Relaxed point defects in Cu3Ag (Pm-3m)

Each is one defect in a periodic cell, named by the atoms that it adds and removes. Nearby atoms may have rearranged, and its site needn't be the most stable one. Unless it was free, the lattice is the bulk crystal's, which may come from another functional.

One interstitial H atom (Ag9Cu27H), relaxed in r2SCAN with the lattice free:
37
Lattice="11.1896 -3.7174 7.4535 3.7174 -7.4535 11.1896 11.1803 -11.1803 11.1803" pbc="T T T"
Ag 3.688 -3.696 3.738
Cu 5.541 -3.708 5.615
Ag 7.395 -7.427 7.481
Cu 5.535 -5.566 7.479
Cu 9.269 -5.57 7.468
Cu 9.269 -7.425 9.326
Cu 11.133 -5.552 9.334
Cu 5.541 -7.44 9.351
Cu 9.275 -9.3 11.198
Cu 13 -9.29 11.162
Ag 7.415 -7.439 11.196
Ag 11.124 -7.416 11.19
Cu 9.268 -11.157 13.061
Cu 13.002 -11.194 13.065
Cu 7.404 -9.289 13.066
Cu 11.097 -9.292 13.063
H 13 -9.291 13.065
Cu 14.903 -9.291 13.067
Cu 12.995 -13.023 14.929
Cu 16.739 -13.022 14.931
Ag 11.121 -11.169 14.939
Ag 14.875 -11.167 14.941
Cu 12.999 -9.293 14.968
Cu 12.988 -14.851 16.792
Cu 11.123 -13.03 16.8
Cu 14.866 -13.031 16.796
Cu 18.597 -13.022 16.787
Cu 12.992 -11.159 16.79
Ag 22.315 -14.887 18.641
Ag 14.864 -14.876 18.67
Ag 18.59 -14.882 18.655
Cu 16.73 -13.013 18.662
Cu 14.854 -16.75 20.523
Cu 18.583 -16.741 20.523
Cu 16.725 -14.877 20.53
Cu 20.44 -16.741 22.379
Cu 20.448 -18.608 24.25

One interstitial N atom (Ag16Cu48N), relaxed in r2SCAN with the lattice free:
65
Lattice="-7.4743 -7.4743 0 0 7.4743 -7.4743 0 -7.4743 -7.4743" pbc="T T T"
N -5.61 -5.612 -13.09
Ag -3.725 -3.728 -11.205
Cu -1.873 -1.875 -11.223
Ag -0.02 -0.023 -11.205
Cu -5.61 -5.612 -11.113
Cu -1.873 -3.746 -9.352
Cu -3.744 -1.875 -9.352
Cu -0.002 -1.875 -9.352
Cu -1.873 -0.004 -9.352
Cu -5.61 -7.488 -9.342
Cu -3.735 -5.612 -9.342
Cu -5.61 -3.737 -9.342
Cu -0.011 1.862 -9.342
Cu -5.61 -9.339 -7.49
Ag -3.744 -7.478 -7.481
Cu -5.61 -5.612 -7.488
Cu -1.884 -5.612 -7.49
Ag -3.744 -3.746 -7.481
Ag -0.02 -3.728 -7.5
Cu -5.61 -1.886 -7.49
Cu -1.873 -1.875 -7.481
Ag -3.725 -0.023 -7.5
Ag -0.002 -0.004 -7.481
Cu -1.862 1.862 -7.49
Ag -0.002 3.728 -7.481
Cu -5.61 -11.11 -5.615
Cu -3.735 -9.339 -5.615
Cu -5.61 -7.485 -5.615
Cu -1.884 -7.488 -5.615
Cu -3.738 -5.612 -5.615
Cu -0.112 -5.612 -5.615
Cu -5.61 -3.74 -5.615
Cu -1.884 -3.737 -5.615
Cu -3.735 -1.886 -5.615
Cu -0.011 -1.864 -5.615
Cu -5.61 -0.115 -5.615
Cu -1.862 -0.013 -5.615
Cu -3.633 1.862 -5.615
Cu -0.008 1.862 -5.615
Cu -1.862 3.737 -5.615
Cu -0.011 5.588 -5.615
Cu -5.61 -9.339 -3.74
Ag -3.744 -7.478 -3.749
Cu -5.61 -5.612 -3.743
Cu -1.884 -5.612 -3.74
Ag -3.744 -3.746 -3.749
Ag -0.02 -3.728 -3.731
Cu -5.61 -1.886 -3.74
Cu -1.873 -1.875 -3.749
Ag -3.725 -0.023 -3.731
Ag -0.002 -0.004 -3.749
Cu -1.862 1.862 -3.74
Ag -0.002 3.728 -3.749
Cu -5.61 -7.488 -1.889
Cu -3.735 -5.612 -1.889
Cu -5.61 -3.737 -1.889
Cu -1.873 -3.746 -1.878
Cu -3.744 -1.875 -1.878
Cu -0.002 -1.875 -1.878
Cu -1.873 -0.004 -1.878
Cu -0.011 1.862 -1.889
Cu -5.61 -5.612 -0.117
Ag -3.725 -3.728 -0.025
Cu -1.873 -1.875 -0.007
Ag -0.02 -0.023 -0.025

One interstitial C atom (Ag16CCu48), relaxed in r2SCAN with the lattice free:
65
Lattice="-7.4742 -7.4742 0 0 7.4742 -7.4742 0 -7.4742 -7.4742" pbc="T T T"
C -5.605 -5.608 -13.085
Ag -3.72 -3.723 -11.2
Cu -1.868 -1.871 -11.216
Ag -0.016 -0.019 -11.2
Cu -5.605 -5.608 -11.122
Cu -5.605 -7.482 -9.336
Cu -3.731 -5.608 -9.336
Cu -5.605 -3.734 -9.336
Cu -1.868 -3.739 -9.348
Cu -3.736 -1.871 -9.348
Cu 0 -1.871 -9.348
Cu -1.868 -0.003 -9.348
Cu -0.006 1.866 -9.336
Cu -5.605 -9.334 -7.485
Ag -7.473 -7.476 -7.479
Ag -3.738 -7.476 -7.479
Cu -5.605 -5.608 -7.481
Cu -1.88 -5.608 -7.485
Ag -7.473 -3.74 -7.479
Ag -3.738 -3.74 -7.479
Ag -0.016 -3.723 -7.496
Cu -5.605 -1.882 -7.485
Cu -1.868 -1.871 -7.48
Ag -3.72 -0.019 -7.496
Cu -1.857 1.866 -7.485
Cu -5.605 -11.119 -5.611
Cu -3.731 -9.334 -5.611
Cu -5.605 -7.478 -5.611
Cu -1.88 -7.482 -5.611
Cu -3.735 -5.608 -5.611
Cu -0.095 -5.608 -5.611
Cu -5.605 -3.737 -5.611
Cu -1.88 -3.734 -5.611
Cu -3.731 -1.882 -5.611
Cu -0.006 -1.859 -5.611
Cu -5.605 -0.097 -5.611
Cu -1.857 -0.008 -5.611
Cu -3.642 1.866 -5.611
Cu -0.002 1.866 -5.611
Cu -1.857 3.741 -5.611
Cu -0.006 5.592 -5.611
Cu -5.605 -9.334 -3.736
Ag -7.473 -7.476 -3.743
Ag -3.738 -7.476 -3.743
Cu -5.605 -5.608 -3.74
Cu -1.88 -5.608 -3.736
Ag -7.473 -3.74 -3.743
Ag -3.738 -3.74 -3.743
Ag -0.016 -3.723 -3.726
Cu -5.605 -1.882 -3.736
Cu -1.868 -1.871 -3.742
Ag -3.72 -0.019 -3.726
Cu -1.857 1.866 -3.736
Cu -5.605 -7.482 -1.885
Cu -3.731 -5.608 -1.885
Cu -5.605 -3.734 -1.885
Cu -1.868 -3.739 -1.874
Cu -3.736 -1.871 -1.874
Cu 0 -1.871 -1.874
Cu -1.868 -0.003 -1.874
Cu -0.006 1.866 -1.885
Cu -5.605 -5.608 -0.1
Ag -3.72 -3.723 -0.022
Cu -1.868 -1.871 -0.006
Ag -0.016 -0.019 -0.022

One interstitial F atom (Ag16Cu48F), relaxed in r2SCAN with the lattice free:
65
Lattice="-7.4903 -7.4903 0 0 7.4903 -7.4903 0 -7.4903 -7.4903" pbc="T T T"
F -5.635 -5.638 -13.113
Cu -1.87 -3.717 -13.113
Cu -3.715 -1.873 -13.113
Cu -0.066 -1.912 -13.113
Cu -1.91 -0.068 -13.113
Cu -5.635 -9.403 -11.192
Cu -1.87 -5.638 -11.192
Ag -3.768 -3.771 -11.246
Cu -5.635 -1.873 -11.192
Cu -1.89 -1.892 -11.221
Ag -0.012 -0.014 -11.246
Cu -1.91 1.853 -11.192
Ag -0.012 3.719 -11.246
Cu -5.635 -5.638 -10.911
Cu -5.635 -11.207 -9.388
Cu -0.066 -5.638 -9.388
Cu -1.89 -3.746 -9.368
Cu -3.743 -1.892 -9.368
Cu -0.037 -1.892 -9.368
Cu -5.635 -0.068 -9.388
Cu -1.89 -0.039 -9.368
Cu -3.715 1.853 -9.388
Cu -5.635 -7.558 -9.348
Cu -3.715 -5.638 -9.348
Cu -5.635 -3.717 -9.348
Cu -0.066 1.853 -9.348
Cu -5.635 -9.363 -7.543
Ag -3.768 -7.505 -7.49
Cu -5.635 -5.638 -7.507
Cu -1.91 -5.638 -7.543
Ag -3.768 -3.77 -7.49
Ag -0.012 -3.771 -7.49
Cu -5.635 -1.912 -7.543
Cu -1.89 -1.892 -7.515
Ag -3.768 -0.014 -7.49
Ag -0.012 -0.015 -7.49
Cu -1.87 1.853 -7.543
Ag -3.768 3.719 -7.49
Ag -0.012 3.72 -7.49
Ag -0.012 7.476 -7.49
Cu -5.635 -10.926 -5.623
Cu -5.635 -7.522 -5.623
Cu -3.751 -5.638 -5.623
Cu -0.347 -5.638 -5.623
Cu -5.635 -3.753 -5.623
Cu -1.91 -3.717 -5.623
Cu -3.715 -1.912 -5.623
Cu -0.066 -1.873 -5.623
Cu -5.635 -0.349 -5.623
Cu -1.87 -0.068 -5.623
Cu -3.434 1.853 -5.623
Cu -0.029 1.853 -5.623
Ag -3.768 -7.505 -3.755
Ag -3.768 -3.77 -3.755
Ag -3.768 -0.014 -3.756
Ag -0.012 -0.015 -3.755
Ag -0.012 3.72 -3.755
Cu -5.635 -5.638 -3.738
Cu -1.89 -1.892 -3.731
Cu -1.89 -3.746 -1.878
Cu -3.743 -1.892 -1.878
Cu -0.037 -1.892 -1.878
Cu -1.89 -0.039 -1.878
Cu -5.635 -5.638 -0.334
Cu -1.89 -1.892 -0.024

One interstitial B atom (Ag16BCu48), relaxed in r2SCAN with the lattice free:
65
Lattice="-7.4769 -7.4769 0 0 7.4769 -7.4769 0 -7.4769 -7.4769" pbc="T T T"
B -5.621 -5.623 -13.103
Ag -3.743 -3.746 -11.225
Cu -1.882 -1.885 -11.227
Ag -0.021 -0.024 -11.225
Cu -5.621 -5.623 -11.09
Cu -1.882 -3.748 -9.364
Cu -3.745 -1.885 -9.364
Cu -0.019 -1.885 -9.364
Cu -1.882 -0.022 -9.364
Cu -5.621 -7.509 -9.35
Cu -3.735 -5.623 -9.35
Cu -5.621 -3.737 -9.35
Cu -0.03 1.854 -9.35
Cu -5.621 -9.347 -7.512
Ag -3.751 -7.493 -7.496
Cu -5.621 -5.623 -7.499
Cu -1.897 -5.623 -7.512
Ag -3.751 -3.753 -7.496
Ag -0.021 -3.746 -7.504
Cu -5.621 -1.9 -7.512
Cu -1.882 -1.885 -7.502
Ag -3.743 -0.024 -7.504
Ag -0.014 -0.016 -7.496
Cu -1.867 1.854 -7.512
Ag -0.014 3.724 -7.496
Cu -5.621 -11.087 -5.626
Cu -3.735 -9.347 -5.626
Cu -5.621 -7.496 -5.626
Cu -1.897 -7.509 -5.626
Cu -3.747 -5.623 -5.626
Cu -0.157 -5.623 -5.626
Cu -5.621 -3.75 -5.626
Cu -1.897 -3.737 -5.626
Cu -3.735 -1.9 -5.626
Cu -0.03 -1.87 -5.626
Cu -5.621 -0.159 -5.626
Cu -1.867 -0.032 -5.626
Cu -3.608 1.854 -5.626
Cu -0.017 1.854 -5.626
Cu -1.867 3.74 -5.626
Cu -0.03 5.577 -5.626
Ag -3.751 -7.493 -3.756
Cu -5.621 -5.623 -3.753
Ag -3.751 -3.753 -3.756
Cu -1.882 -1.885 -3.75
Ag -0.014 -0.016 -3.756
Ag -0.014 3.724 -3.756
Cu -5.621 -9.347 -3.74
Cu -1.897 -5.623 -3.74
Ag -0.021 -3.746 -3.748
Cu -5.621 -1.9 -3.74
Ag -3.743 -0.024 -3.748
Cu -1.867 1.854 -3.74
Cu -5.621 -7.509 -1.902
Cu -3.735 -5.623 -1.902
Cu -5.621 -3.737 -1.902
Cu -1.882 -3.748 -1.888
Cu -3.745 -1.885 -1.888
Cu -0.019 -1.885 -1.888
Cu -1.882 -0.022 -1.888
Cu -0.03 1.854 -1.902
Cu -5.621 -5.623 -0.162
Ag -3.743 -3.746 -0.027
Cu -1.882 -1.885 -0.025
Ag -0.021 -0.024 -0.027

One interstitial O atom (Ag16Cu48O), relaxed in r2SCAN with the lattice free:
65
Lattice="-7.4774 -7.4774 0 0 7.4774 -7.4774 0 -7.4774 -7.4774" pbc="T T T"
O -5.612 -5.615 -13.095
Cu -3.722 -1.864 -13.095
Cu -1.886 -0.028 -13.095
Ag -3.735 -3.737 -11.218
Cu -5.612 -1.864 -11.204
Cu -1.874 -1.876 -11.217
Ag -0.012 -0.015 -11.218
Cu -1.886 1.863 -11.204
Cu -5.612 -5.615 -11.04
Cu -1.874 -3.736 -9.356
Cu -3.734 -1.876 -9.356
Cu -0.013 -1.876 -9.356
Cu -5.612 -0.028 -9.369
Cu -1.874 -0.015 -9.356
Cu -3.722 1.863 -9.369
Cu -5.612 -7.505 -9.344
Cu -3.722 -5.615 -9.344
Cu -5.612 -3.724 -9.344
Cu -0.026 1.863 -9.344
Cu -5.612 -9.341 -7.508
Ag -3.747 -7.48 -7.483
Cu -5.612 -5.615 -7.493
Cu -1.886 -5.615 -7.508
Ag -3.747 -3.749 -7.483
Ag -0.012 -3.737 -7.495
Cu -5.612 -1.888 -7.508
Cu -1.874 -1.876 -7.496
Ag -3.735 -0.015 -7.495
Ag 0 -0.003 -7.483
Cu -1.861 1.863 -7.508
Ag 0 3.728 -7.483
Cu -5.612 -11.037 -5.618
Cu -5.612 -7.491 -5.618
Cu -3.736 -5.615 -5.618
Cu -0.19 -5.615 -5.618
Cu -5.612 -3.739 -5.618
Cu -1.886 -3.724 -5.618
Cu -3.722 -1.888 -5.618
Cu -0.026 -1.864 -5.618
Cu -5.612 -0.193 -5.618
Cu -1.861 -0.028 -5.618
Cu -3.557 1.863 -5.618
Cu -0.011 1.863 -5.618
Cu -1.861 3.753 -5.618
Cu -0.026 5.589 -5.618
Ag -3.747 -7.48 -3.752
Ag -3.747 -3.749 -3.752
Ag 0 -0.003 -3.752
Ag 0 3.728 -3.752
Cu -5.612 -5.615 -3.742
Ag -0.012 -3.737 -3.74
Cu -5.612 -1.888 -3.727
Cu -1.874 -1.876 -3.739
Ag -3.735 -0.015 -3.74
Cu -1.861 1.863 -3.727
Cu -5.612 -3.724 -1.891
Cu -1.874 -3.736 -1.879
Cu -3.734 -1.876 -1.879
Cu -0.013 -1.876 -1.879
Cu -1.874 -0.015 -1.879
Cu -0.026 1.863 -1.891
Cu -5.612 -5.615 -0.195
Ag -3.735 -3.737 -0.018
Cu -1.874 -1.876 -0.018
Ag -0.012 -0.015 -0.018

One interstitial He atom (Ag16Cu48He), relaxed in r2SCAN with the lattice free:
65
Lattice="-7.4923 0 -7.4895 0 7.4923 -7.4895 0 -7.4923 -7.4895" pbc="T T T"
Ag -7.463 0.027 -18.758
Cu -5.615 -1.894 -18.671
Cu -5.615 1.875 -18.347
Cu -5.615 -3.681 -16.884
Cu -5.615 -0.061 -16.838
Cu -5.615 -1.848 -15.052
Ag -7.463 -7.465 -14.964
Ag -7.463 -3.768 -14.964
Ag -3.766 -3.769 -14.964
Ag -7.484 0.006 -14.986
Ag -3.745 0.005 -14.986
Cu -5.615 1.875 -15.004
Ag -7.484 3.745 -14.985
He -5.615 -5.617 -13.115
Cu -1.845 -3.681 -13.116
Cu -5.615 -3.357 -13.116
Cu -0.058 -1.894 -13.116
Cu -3.679 -1.848 -13.116
Cu -1.891 -0.061 -13.116
Cu -5.615 -0.012 -13.117
Cu -3.727 1.875 -13.117
Cu -0.382 1.875 -13.116
Cu -5.615 3.763 -13.116
Cu -5.615 7.108 -13.116
Ag -3.766 -7.465 -11.268
Ag -7.463 -3.768 -11.268
Ag -3.766 -3.768 -11.268
Cu -1.845 -5.617 -11.181
Cu -1.868 -1.871 -11.216
Cu -5.615 -1.848 -11.181
Ag -7.484 0.006 -11.247
Ag -3.745 0.005 -11.247
Cu -5.615 1.875 -11.23
Cu -1.892 1.875 -11.181
Ag -7.484 3.745 -11.247
Ag -3.745 3.745 -11.247
Cu -1.869 5.622 -11.217
Cu -0.058 -5.617 -9.394
Cu -1.868 -3.717 -9.371
Cu -3.715 -1.871 -9.371
Cu -0.022 -1.871 -9.371
Cu -5.615 -0.06 -9.394
Cu -1.869 -0.025 -9.371
Cu -3.679 1.875 -9.394
Cu -1.869 3.776 -9.371
Cu -3.715 5.621 -9.371
Cu -0.023 5.622 -9.371
Cu -1.868 7.468 -9.371
Cu -3.679 -5.617 -9.348
Cu -5.615 -3.681 -9.348
Cu -0.058 1.875 -9.348
Cu -5.615 1.875 -7.885
Cu -1.892 -5.617 -7.562
Cu -5.615 -1.894 -7.562
Cu -1.845 1.875 -7.562
Ag -3.745 -3.747 -7.496
Cu -1.869 -1.871 -7.526
Ag -3.766 0.027 -7.474
Cu -1.868 5.621 -7.526
Cu -1.892 -3.681 -5.627
Cu -3.679 -1.894 -5.627
Cu -0.058 -1.848 -5.627
Cu -1.845 -0.06 -5.627
Cu -3.355 1.875 -5.627
Cu -0.01 1.875 -5.627
